Relaxed structures: Ti3Mn8Al

One point defect at a time was put into Ti3Mn8Al: Ti vacancy (next to 1 Al, 12 Mn and 3 Ti); Mn vacancy (site 1 of 4). The perfect cell has 36 atoms. Its lattice was held, and the atoms relaxed.

A neutral Ti vacancy (next to 1 Al, 12 Mn and 3 Ti) in Ti3Mn8Al (P3m1), 36-atom cell, relaxed in r2SCAN:
{"group": "P31m", "cell": {"a": 8.102, "c": 7.725}, "sites": [["Al", "1a", 0, 0, 0.1385], ["Al", "2b", "1/3", "2/3", 0.1219], ["Mn", "3c", 0, 0.4824, 0.3077], ["Mn", "3c", 0, 0.6642, 0.5642], ["Mn", "3c", 0, 0.6655, 0.06], ["Mn", "3c", 0, 0.8411, 0.8142], ["Mn", "6d", 0.1679, 0.8318, 0.3115], ["Mn", "6d", 0.1723, 0.6641, 0.8101], ["Ti", "2b", "1/3", "2/3", 0.4931], ["Ti", "3c", 0, 0.315, 0.6189], ["Ti", "3c", 0, 0.3301, 0.9983]]}

A neutral Ti vacancy (next to 1 Al, 12 Mn and 3 Ti) in Ti3Mn8Al (P3m1), 36-atom cell, relaxed in PBEsol:
{"group": "P31m", "cell": {"a": 8.064, "c": 7.692}, "sites": [["Al", "1a", 0, 0, 0.8638], ["Al", "2b", "1/3", "2/3", 0.877], ["Mn", "3c", 0, 0.4903, 0.6918], ["Mn", "3c", 0, 0.6645, 0.4354], ["Mn", "3c", 0, 0.6664, 0.9402], ["Mn", "3c", 0, 0.8409, 0.1869], ["Mn", "6d", 0.1639, 0.3344, 0.6882], ["Mn", "6d", 0.1722, 0.6644, 0.19], ["Ti", "2b", "1/3", "2/3", 0.5081], ["Ti", "3c", 0, 0.317, 0.3807], ["Ti", "3c", 0, 0.3311, 0.0016]]}

A neutral Mn vacancy (site 1 of 4) in Ti3Mn8Al (P3m1), 36-atom cell, spin-polarized, relaxed in r2SCAN (doubtful):
{"group": "P31m", "cell": {"a": 8.102, "c": 7.725}, "sites": [["Al", "3c", 0, 0.3345, 0.1235], ["Mn", "1a", 0, 0, 0.0617], ["Mn", "2b", "1/3", "2/3", 0.0601], ["Mn", "2b", "1/3", "2/3", 0.564], ["Mn", "3c", 0, 0.1653, 0.8014], ["Mn", "3c", 0, 0.8345, 0.3226], ["Mn", "6d", 0.161, 0.4902, 0.8112], ["Mn", "6d", 0.1654, 0.6764, 0.3091], ["Ti", "3c", 0, 0.3412, 0.4929], ["Ti", "3c", 0, 0.665, 0.6249], ["Ti", "3c", 0, 0.6681, 0.9946]]}

A neutral Mn vacancy (site 1 of 4) in Ti3Mn8Al (P3m1), 36-atom cell, spin-polarized, relaxed in PBEsol:
{"group": "P31m", "cell": {"a": 8.064, "c": 7.692}, "sites": [["Al", "3c", 0, 0.3336, 0.8765], ["Mn", "1a", 0, 0, 0.9371], ["Mn", "2b", "1/3", "2/3", 0.4354], ["Mn", "2b", "1/3", "2/3", 0.941], ["Mn", "3c", 0, 0.1656, 0.1931], ["Mn", "3c", 0, 0.8332, 0.6837], ["Mn", "6d", 0.1587, 0.4929, 0.1905], ["Mn", "6d", 0.1611, 0.668, 0.6904], ["Ti", "3c", 0, 0.3371, 0.5094], ["Ti", "3c", 0, 0.6669, 0], ["Ti", "3c", 0, 0.6677, 0.3747]]}
